Relaxed structures: F-43m CdS(110) on P4/nmm LaSF(001)

2 cells of CdS(110) on 3 of LaSF(001), with [1-10] along [100]; the film is strained by +3.3% and −2.6% in the plane and −1.1% along its normal. The learned potential PET-MAD placed the film on the substrate, for up to three pairs of terminations. DFT then relaxed up to 6 Å on each side of the interface, with the rest of the substrate held and the rest of the film rigid, and the same atoms of each slab alone.

The strained slab of F-43m CdS(110) alone (22 Cd and 22 S atoms), relaxed in r2SCAN+rVV10:
44
Lattice="4.0386 0 0 0 12.1158 0 0 0 34.56" pbc="T T F"
S 1.999 0.974 6.896
S 1.999 7.031 6.896
Cd 4.018 2.187 7.571
Cd 4.018 8.245 7.571
Cd 2 5.625 8.963
Cd 2 11.683 8.963
S 4.018 4.099 9.146
S 4.018 10.157 9.146
S 1.997 1.045 11.096
S 1.997 7.103 11.096
Cd 4.016 2.576 11.19
Cd 4.016 8.634 11.19
S 4.015 4.118 13.178
Cd 1.996 5.651 13.179
S 4.015 10.176 13.178
Cd 1.996 11.709 13.179
S 1.996 1.089 15.228
Cd 4.016 2.622 15.23
S 1.996 7.147 15.228
Cd 4.016 8.68 15.23
S 4.015 4.118 17.279
Cd 1.996 5.651 17.28
S 4.015 10.176 17.279
Cd 1.996 11.709 17.28
S 1.996 1.089 19.33
Cd 4.016 2.622 19.331
S 1.996 7.147 19.33
Cd 4.016 8.68 19.331
S 4.015 4.118 21.381
Cd 1.996 5.651 21.382
S 4.015 10.176 21.381
Cd 1.996 11.709 21.382
Cd 4.016 2.576 23.368
Cd 4.016 8.634 23.368
S 1.997 1.045 23.465
S 1.997 7.103 23.465
S 4.018 4.099 25.414
S 4.018 10.157 25.414
Cd 2 5.625 25.597
Cd 2 11.683 25.597
Cd 4.018 2.187 26.988
Cd 4.018 8.245 26.988
S 1.999 0.974 27.664
S 1.999 7.032 27.664
